Relaxed structures: Cm AlGa3N4(010) [wurtzite (11-20)] on Pbam Ca2SnO4(010)

1 cell of AlGa3N4(010) on 3 of Ca2SnO4(010), with [001] along [100]; the film is strained by +5.0% and −4.6% in the plane and −0.2% along its normal. The learned potential PET-MAD placed the film on the substrate, for up to three pairs of terminations. DFT then relaxed up to 6 Å on each side of the interface, with the rest of the substrate held and the rest of the film rigid, and the same atoms of each slab alone.

The interface (12 Al, 24 Ca, 36 Ga, 48 N, 48 O and 12 Sn atoms), relaxed in r2SCAN+rVV10:
180
Lattice="0 5.7479 0 -9.8038 0 0 0 0 50.4" pbc="T T F"
O -8.17 0.706 6.879
O -4.902 0.706 6.879
O -1.634 0.706 6.879
Ca -6.535 2.175 6.881
Ca -3.267 2.175 6.881
Ca 0.001 2.175 6.881
O -8.17 3.589 7.858
O -4.902 3.589 7.858
O -1.634 3.589 7.858
Ca -6.535 5.294 8.007
Ca -3.267 5.294 8.007
Ca 0 5.294 8.007
O -6.537 1.556 9.327
O -3.269 1.556 9.327
O -0.001 1.556 9.327
Sn -8.17 2.86 9.763
Sn -4.902 2.86 9.763
Sn -1.634 2.86 9.763
O -6.536 4.165 10.237
O -3.268 4.165 10.237
O 0 4.165 10.237
Ca -6.536 0.403 11.52
Ca -3.268 0.403 11.52
Ca 0 0.403 11.52
O -8.17 2.088 11.632
O -4.902 2.088 11.632
O -1.634 2.088 11.632
O -8.17 4.962 12.731
O -4.902 4.962 12.731
O -1.634 4.962 12.731
Ca -6.536 3.277 12.843
Ca -3.268 3.277 12.843
Ca 0 3.277 12.843
O -6.536 1.305 14.126
O -3.268 1.305 14.126
O 0 1.305 14.126
Sn -8.17 0 14.601
Sn -4.902 0 14.601
Sn -1.634 0 14.601
O -6.536 4.443 15.077
O -3.268 4.443 15.077
O 0 4.443 15.077
Ca -6.536 2.471 16.36
Ca -3.268 2.471 16.36
Ca 0 2.471 16.36
O -8.17 0.786 16.472
O -4.902 0.786 16.472
O -1.634 0.786 16.472
O -8.17 3.66 17.571
O -4.902 3.66 17.571
O -1.634 3.66 17.571
Ca -6.536 5.345 17.683
Ca -3.268 5.345 17.683
Ca 0 5.345 17.683
O -6.536 1.569 18.966
O -3.268 1.569 18.966
O 0 1.569 18.966
Sn -8.17 2.874 19.442
Sn -4.902 2.874 19.442
Sn -1.634 2.874 19.442
O -6.546 4.176 19.922
O -3.255 4.175 19.931
O -0.004 4.193 19.862
Ca 0.001 0.38 21.105
Ca -6.565 0.412 21.193
Ca -3.245 0.411 21.189
O -8.229 2.121 21.323
O -4.901 2.073 21.281
O -1.577 2.109 21.322
O -4.907 4.861 22.416
Ca -6.578 3.277 22.525
Ca -3.237 3.269 22.481
O -8.297 5.041 22.456
O -1.506 5.02 22.473
Ca -9.795 3.3 22.656
O -6.549 1.188 23.417
O -3.258 1.193 23.446
Sn -4.875 0.091 24.145
Sn -8.047 0.148 24.308
Sn -1.776 0.098 24.314
O -0.013 1.282 24.287
O -2.957 4.244 24.633
O -7.037 4.193 24.71
O -0.006 4.389 24.955
N -7.402 1.326 26.126
N -2.19 1.33 26.142
Ga -3.075 3.143 26.139
N -9.432 3.541 26.133
Ga -0.305 1.707 26.228
Al -7.454 3.276 26.15
Ga -5.429 1.249 26.318
N -4.941 3.046 26.334
Al -2.824 0.364 27.689
N -9.683 0.489 27.702
N -2.325 4.248 27.652
Ga -0.404 4.356 27.718
N -4.701 0.29 27.816
Ga -7.773 0.363 27.769
N -7.224 4.228 27.789
Ga -5.293 4.188 27.8
N -2.345 1.336 29.29
N -7.21 1.427 29.311
Ga -5.271 1.353 29.342
Ga -0.423 1.419 29.315
N -9.632 3.295 29.271
Al -7.75 3.274 29.318
Ga -2.835 3.265 29.291
N -4.745 3.224 29.386
N -9.664 0.401 30.87
Ga -7.741 0.403 30.886
N -4.716 0.363 30.913
Al -2.842 0.398 30.881
N -7.248 4.232 30.892
Ga -5.307 4.25 30.903
N -2.305 4.3 30.873
Ga -0.383 4.257 30.882
N -7.221 1.432 32.461
Ga -5.29 1.368 32.46
N -2.335 1.359 32.46
Ga -0.4 1.379 32.46
N -9.619 3.25 32.46
Al -7.741 3.283 32.46
N -4.766 3.256 32.46
Ga -2.841 3.279 32.461
N -9.668 0.382 34.037
Ga -7.743 0.405 34.038
N -4.717 0.376 34.037
Al -2.84 0.409 34.037
N -7.237 4.233 34.037
Ga -0.389 4.242 34.037
Ga -5.302 4.253 34.037
N -2.319 4.306 34.038
N -7.221 1.432 35.615
Ga -5.29 1.368 35.614
N -2.335 1.359 35.614
Ga -0.4 1.379 35.614
N -9.619 3.25 35.614
Al -7.741 3.283 35.614
N -4.766 3.256 35.614
Ga -2.841 3.279 35.615
N -9.668 0.382 37.191
Ga -7.743 0.405 37.192
N -4.717 0.376 37.191
Al -2.84 0.409 37.191
N -7.237 4.233 37.191
Ga -0.389 4.242 37.191
Ga -5.302 4.253 37.191
N -2.319 4.306 37.192
N -7.221 1.432 38.769
Ga -5.29 1.368 38.768
N -2.335 1.359 38.769
Ga -0.4 1.379 38.768
N -9.619 3.25 38.768
Al -7.741 3.283 38.769
N -4.766 3.256 38.768
Ga -2.841 3.279 38.769
Ga -7.744 0.398 40.319
Al -2.845 0.404 40.318
N -7.243 4.226 40.339
Ga -5.304 4.262 40.322
N -2.321 4.3 40.341
Ga -0.391 4.254 40.317
N -9.672 0.399 40.359
N -4.725 0.392 40.353
N -7.217 1.44 41.924
N -2.329 1.362 41.907
N -9.613 3.266 41.93
Al -7.738 3.273 41.944
N -4.76 3.264 41.93
Ga -5.29 1.395 41.978
Ga -0.403 1.406 41.975
Ga -2.842 3.263 41.958
Al -2.935 0.226 43.25
Ga -7.856 0.233 43.267
Ga -0.487 4.447 43.269
Ga -5.389 4.47 43.277
N -7.199 4.254 43.429
N -9.66 0.43 43.536
N -4.686 0.415 43.506
N -2.294 4.3 43.464

The strained slab of Cm AlGa3N4(010) [wurtzite (11-20)] alone (12 Al, 36 Ga and 48 N atoms), relaxed in r2SCAN+rVV10:
96
Lattice="0 5.7479 0 -9.8038 0 0 0 0 30.72" pbc="T T F"
N -4.759 3.304 6.649
N -7.19 1.423 6.728
N -9.584 3.283 6.684
N -2.3 1.396 6.764
Ga -5.378 1.563 6.898
Ga -0.484 1.584 6.894
Al -7.828 3.101 6.928
Ga -2.951 3.126 6.903
Ga -7.739 0.387 8.229
Al -2.834 0.405 8.241
Ga -5.299 4.279 8.211
Ga -0.382 4.268 8.206
N -9.653 0.389 8.256
N -4.707 0.388 8.258
N -7.227 4.236 8.284
N -2.307 4.32 8.263
N -9.625 3.266 9.836
N -4.762 3.274 9.831
N -7.218 1.425 9.851
Ga -5.29 1.383 9.861
N -2.338 1.355 9.856
Ga -0.402 1.388 9.857
Al -7.746 3.277 9.869
Ga -2.838 3.276 9.862
N -9.664 0.384 11.419
Ga -7.742 0.405 11.418
N -4.716 0.38 11.419
Al -2.839 0.408 11.421
N -7.237 4.238 11.425
Ga -0.383 4.247 11.412
Ga -5.302 4.255 11.411
N -2.312 4.309 11.422
N -7.22 1.435 12.993
Ga -5.29 1.371 12.992
N -2.334 1.362 12.992
Ga -0.4 1.383 12.991
N -9.618 3.253 12.992
Al -7.741 3.287 12.992
N -4.766 3.259 12.992
Ga -2.841 3.282 12.993
N -9.668 0.385 14.569
Ga -7.743 0.408 14.569
N -4.716 0.379 14.569
Al -2.839 0.413 14.569
N -7.236 4.236 14.569
Ga -0.388 4.245 14.569
Ga -5.301 4.257 14.568
N -2.318 4.309 14.57
N -7.22 1.435 16.147
Ga -5.29 1.371 16.146
N -2.334 1.362 16.146
Ga -0.4 1.383 16.145
N -9.618 3.253 16.146
Al -7.741 3.287 16.146
N -4.766 3.259 16.146
Ga -2.841 3.282 16.147
N -9.668 0.385 17.723
Ga -7.743 0.408 17.724
N -4.716 0.379 17.723
Al -2.839 0.413 17.723
N -7.236 4.236 17.723
Ga -0.388 4.245 17.723
Ga -5.301 4.257 17.723
N -2.318 4.309 17.724
N -7.22 1.435 19.301
Ga -5.29 1.371 19.3
N -2.334 1.362 19.3
Ga -0.4 1.383 19.299
N -9.618 3.253 19.3
Al -7.741 3.287 19.3
N -4.766 3.259 19.3
Ga -2.841 3.282 19.301
Ga -0.391 4.257 20.849
N -9.672 0.402 20.891
Ga -7.744 0.402 20.851
N -4.724 0.396 20.885
Al -2.844 0.407 20.85
N -7.242 4.229 20.87
Ga -5.304 4.265 20.854
N -2.321 4.303 20.873
N -2.328 1.365 22.439
N -7.217 1.443 22.456
Ga -5.29 1.399 22.509
Ga -0.402 1.409 22.507
N -9.612 3.269 22.462
Al -7.738 3.276 22.475
N -4.759 3.268 22.462
Ga -2.841 3.266 22.49
Ga -7.855 0.236 23.799
Al -2.935 0.23 23.782
Ga -5.388 4.473 23.809
Ga -0.487 4.45 23.801
N -4.686 0.418 24.038
N -7.199 4.258 23.96
N -2.294 4.304 23.996
N -9.659 0.433 24.068

The interface (12 Al, 24 Ca, 36 Ga, 48 N, 48 O and 12 Sn atoms), relaxed in r2SCAN+rVV10:
180
Lattice="0 5.7479 0 -9.8038 0 0 0 0 50.4" pbc="T T F"
O -8.172 3.879 6.581
O -4.905 3.879 6.581
O -1.637 3.879 6.581
Ca -6.538 5.237 6.818
Ca -3.27 5.237 6.818
Ca -0.002 5.237 6.818
O -6.536 1.515 7.887
O -3.268 1.515 7.887
O 0 1.515 7.887
Sn -8.17 2.851 8.317
Sn -4.902 2.851 8.317
Sn -1.634 2.851 8.317
O -6.537 4.139 8.897
O -3.268 4.139 8.897
O -0.001 4.139 8.897
Ca -9.803 0.41 10.138
Ca -6.535 0.41 10.138
Ca -3.267 0.41 10.138
O -8.17 2.075 10.199
O -4.902 2.075 10.199
O -1.634 2.075 10.199
O -8.171 4.96 11.316
O -4.903 4.96 11.316
O -1.635 4.96 11.316
Ca -6.536 3.277 11.412
Ca -3.268 3.277 11.412
Ca 0 3.277 11.412
O -6.536 1.305 12.695
O -3.268 1.305 12.695
O 0 1.305 12.695
Sn -8.17 0 13.171
Sn -4.902 0 13.171
Sn -1.634 0 13.171
O -6.536 4.443 13.646
O -3.268 4.443 13.646
O 0 4.443 13.646
Ca -6.536 2.471 14.929
Ca -3.268 2.471 14.929
Ca 0 2.471 14.929
O -8.17 0.786 15.041
O -4.902 0.786 15.041
O -1.634 0.786 15.041
O -8.17 3.66 16.14
O -4.902 3.66 16.14
O -1.634 3.66 16.14
Ca -6.536 5.345 16.252
Ca -3.268 5.345 16.252
Ca 0 5.345 16.252
O -6.536 1.569 17.536
O -3.268 1.569 17.536
O 0 1.569 17.536
Sn -8.17 2.874 18.011
Sn -4.902 2.874 18.011
Sn -1.634 2.874 18.011
O -6.536 4.179 18.486
O -3.268 4.179 18.486
O 0 4.179 18.486
Ca -0.003 0.353 19.713
Ca -6.562 0.446 19.788
Ca -3.24 0.44 19.787
O -8.206 2.091 19.876
O -4.9 2.118 19.883
O -1.601 2.091 19.878
O -4.895 5.082 20.947
Ca -6.53 3.348 20.991
Ca -3.275 3.337 21.014
O -8.241 4.936 20.983
O -1.57 4.932 20.998
Ca -0.002 3.197 21.217
O -6.714 1.321 22.225
O -3.088 1.325 22.257
O -0.002 1.262 22.737
Sn -4.904 0.179 22.815
Sn -8.151 5.667 22.872
Sn -1.654 5.662 22.887
O -6.451 4.503 23.169
O -3.358 4.501 23.206
O -9.795 4.384 23.401
O -4.909 1.527 24.291
Ca -6.741 2.587 24.273
Ca -3.092 2.606 24.349
O -1.986 0.643 24.844
O -7.795 0.66 24.822
Ca -0.023 1.572 25.072
Ga -2.79 5.54 26.341
N -2.232 3.635 26.434
N -7.156 3.721 26.418
Al -7.715 5.536 26.397
N -4.645 5.526 26.484
N -9.531 5.62 26.648
Ga -5.334 3.878 26.774
Ga -0.469 3.994 26.804
N -7.151 0.788 27.977
Ga -5.221 0.802 27.967
N -2.261 0.86 27.991
N -9.583 2.701 28.029
Ga -7.659 2.691 27.978
N -4.64 2.663 28.046
Al -2.771 2.694 27.992
Ga -0.349 0.837 28.134
N -7.146 3.726 29.589
Ga -5.216 3.678 29.645
N -2.261 3.658 29.593
Al -7.655 5.591 29.573
N -4.708 5.563 29.611
Ga -2.793 5.583 29.571
Ga -0.327 3.704 29.657
N -9.537 5.567 29.663
N -7.165 0.79 31.171
Ga -5.232 0.806 31.177
Ga -0.32 0.804 31.206
N -2.247 0.858 31.168
N -9.586 2.684 31.189
Ga -7.662 2.705 31.17
N -4.64 2.678 31.19
Al -2.765 2.708 31.174
N -7.146 3.736 32.755
Ga -5.216 3.673 32.754
N -2.26 3.664 32.754
Ga -0.325 3.684 32.754
N -9.544 5.555 32.754
Al -7.666 5.588 32.754
N -4.691 5.561 32.754
Ga -2.767 5.583 32.755
N -7.162 0.79 34.331
Ga -5.227 0.81 34.33
Ga -0.314 0.799 34.331
N -2.244 0.863 34.332
N -9.593 2.687 34.331
Ga -7.668 2.71 34.332
N -4.642 2.681 34.331
Al -2.765 2.714 34.331
N -7.146 3.736 35.909
Ga -5.216 3.673 35.908
N -2.26 3.664 35.908
Ga -0.325 3.684 35.908
N -9.544 5.555 35.908
Al -7.666 5.588 35.908
N -4.691 5.561 35.908
Ga -2.767 5.583 35.909
N -7.162 0.79 37.485
Ga -5.227 0.81 37.485
Ga -0.314 0.799 37.485
N -2.244 0.863 37.486
N -9.593 2.687 37.485
Ga -7.668 2.71 37.486
N -4.642 2.681 37.485
Al -2.765 2.714 37.485
N -7.146 3.736 39.063
Ga -5.216 3.673 39.062
N -2.26 3.664 39.062
Ga -0.325 3.684 39.062
N -9.544 5.555 39.062
Al -7.666 5.588 39.062
N -4.691 5.561 39.062
Ga -2.767 5.583 39.063
N -7.168 0.783 40.633
Ga -5.23 0.819 40.616
Ga -0.316 0.811 40.611
N -2.246 0.857 40.635
Ga -7.669 2.703 40.613
N -4.65 2.697 40.647
Al -2.77 2.709 40.612
N -9.598 2.704 40.653
N -7.143 3.745 42.218
N -2.254 3.667 42.201
N -9.538 5.571 42.224
Al -7.663 5.578 42.237
N -4.685 5.569 42.224
Ga -5.215 3.7 42.271
Ga -0.328 3.711 42.269
Ga -2.767 5.567 42.252
Al -2.86 2.531 43.544
Ga -5.314 1.026 43.571
Ga -0.412 1.004 43.563
Ga -7.781 2.538 43.561
N -7.124 0.811 43.723
N -2.219 0.857 43.758
N -9.585 2.735 43.83
N -4.612 2.72 43.8

The interface (12 Al, 24 Ca, 36 Ga, 48 N, 48 O and 12 Sn atoms), relaxed in r2SCAN+rVV10:
180
Lattice="0 5.7479 0 -9.8038 0 0 0 0 50.4" pbc="T T F"
O -6.536 1.084 6.568
O -3.268 1.084 6.568
O 0 1.084 6.568
Sn -8.171 5.712 7.179
Sn -4.903 5.712 7.179
Sn -1.635 5.712 7.179
O -6.536 4.421 7.547
O -3.268 4.421 7.547
O 0 4.421 7.547
Ca -6.536 2.467 8.749
Ca -3.268 2.467 8.749
Ca 0 2.467 8.749
O -8.171 0.795 9.004
O -4.904 0.795 9.004
O -1.635 0.795 9.004
O -8.172 3.655 10.016
O -4.904 3.655 10.016
O -1.636 3.655 10.016
Ca -6.537 5.342 10.201
Ca -3.269 5.342 10.201
Ca -0.001 5.342 10.201
O -6.536 1.569 11.447
O -3.268 1.569 11.447
O 0 1.569 11.447
Sn -8.17 2.874 11.889
Sn -4.902 2.874 11.889
Sn -1.634 2.874 11.889
O -6.536 4.179 12.364
O -3.268 4.179 12.364
O 0 4.179 12.364
Ca -6.536 0.403 13.648
Ca -3.268 0.403 13.648
Ca 0 0.403 13.648
O -8.17 2.088 13.76
O -4.902 2.088 13.76
O -1.634 2.088 13.76
O -8.17 4.962 14.859
O -4.902 4.962 14.859
O -1.634 4.962 14.859
Ca -6.536 3.277 14.971
Ca -3.268 3.277 14.971
Ca 0 3.277 14.971
O -6.536 1.305 16.254
O -3.268 1.305 16.254
O 0 1.305 16.254
Sn -8.17 0 16.729
Sn -4.902 0 16.729
Sn -1.634 0 16.729
O -6.536 4.443 17.205
O -3.268 4.443 17.205
O 0 4.443 17.205
Ca -6.536 2.471 18.488
Ca -3.268 2.471 18.488
Ca 0 2.471 18.488
O -8.17 0.786 18.6
O -4.902 0.786 18.6
O -1.634 0.786 18.6
O -8.168 3.659 19.696
O -4.868 3.658 19.673
O -1.674 3.656 19.68
Ca -6.531 5.343 19.787
Ca -0.008 5.337 19.782
Ca -3.269 5.354 19.822
O -6.534 1.579 21.073
O -3.269 1.583 21.114
O -0.011 1.575 21.084
Sn -4.901 2.879 21.539
Sn -8.162 2.913 21.585
Sn -1.651 2.876 21.55
O -6.467 4.179 21.948
O -0.068 4.154 21.936
O -3.28 4.252 22.115
Ca -9.748 0.358 23.201
Ca -6.584 0.36 23.248
Ca -3.276 0.56 23.4
O -8.147 2.035 23.429
O -4.872 2.184 23.44
O -1.708 2.168 23.47
O -8.184 4.8 24.007
Ca -9.776 3.346 24.465
Ca -3.315 3.671 24.543
Ca -6.56 3.381 24.567
O -1.389 5.061 24.616
O -5.111 5.13 24.799
Al -5.618 0.082 26.399
Ga -1.109 0.061 26.351
N -5.256 1.998 26.411
N -0.35 1.863 26.467
N -7.447 0.017 26.569
N -2.972 0.033 26.597
Ga -8.343 1.566 26.768
Ga -3.5 1.74 26.905
N -0.366 4.734 27.906
N -7.727 2.884 28.027
Ga -5.811 2.919 28.018
Al -0.843 2.875 27.995
Ga -8.223 4.77 27.968
N -2.714 2.927 28.114
N -5.273 4.794 28.059
Ga -3.369 4.759 28.132
N -7.693 0.01 29.624
Al -5.817 0.002 29.597
N -5.257 1.855 29.61
N -0.373 1.931 29.61
Ga -0.858 5.743 29.56
N -2.777 0.027 29.673
Ga -8.247 1.888 29.653
Ga -3.325 1.894 29.701
N -7.702 2.899 31.199
Ga -5.782 2.883 31.19
N -2.751 2.913 31.22
Al -0.873 2.877 31.188
N -0.357 4.725 31.173
Ga -8.236 4.785 31.195
N -5.285 4.801 31.189
Ga -3.349 4.778 31.212
N -7.659 0.031 32.77
N -2.807 0.025 32.77
Ga -0.882 0.002 32.77
N -5.261 1.849 32.771
Ga -8.245 1.901 32.769
Ga -3.331 1.913 32.77
N -0.376 1.921 32.77
Al -5.782 5.745 32.77
N -7.709 2.899 34.347
Ga -5.784 2.876 34.348
N -2.757 2.905 34.347
Al -0.88 2.871 34.347
N -0.359 4.723 34.348
Ga -8.233 4.787 34.347
N -5.278 4.795 34.347
Ga -3.343 4.775 34.346
N -7.659 0.031 35.924
N -2.807 0.025 35.924
Ga -0.882 0.002 35.925
N -5.261 1.849 35.925
Ga -8.245 1.901 35.923
Ga -3.331 1.913 35.924
N -0.376 1.921 35.924
Al -5.782 5.745 35.924
N -7.709 2.899 37.501
Ga -5.784 2.876 37.502
N -2.757 2.905 37.501
Al -0.88 2.871 37.501
N -0.359 4.723 37.502
Ga -8.233 4.787 37.501
N -5.278 4.795 37.501
Ga -3.343 4.775 37.501
N -7.659 0.031 39.078
N -2.807 0.025 39.078
Ga -0.882 0.002 39.079
N -5.261 1.849 39.079
Ga -8.245 1.901 39.078
Ga -3.331 1.913 39.078
N -0.376 1.921 39.078
Al -5.782 5.745 39.078
Ga -5.785 2.882 40.629
Al -0.886 2.877 40.628
Ga -8.236 4.774 40.627
N -5.284 4.803 40.649
Ga -3.345 4.767 40.632
N -7.713 2.882 40.669
N -2.765 2.888 40.663
N -0.362 4.729 40.651
N -7.654 0.015 42.24
N -2.801 0.016 42.24
N -5.258 1.841 42.234
N -0.369 1.918 42.217
Al -5.779 0.008 42.254
Ga -0.882 0.018 42.268
Ga -8.247 1.874 42.285
Ga -3.331 1.885 42.287
Ga -5.896 3.047 43.577
Al -0.976 3.054 43.56
Ga -8.332 4.581 43.579
Ga -3.429 4.559 43.587
N -5.24 4.774 43.739
N -7.7 2.85 43.846
N -2.727 2.866 43.816
N -0.335 4.728 43.774
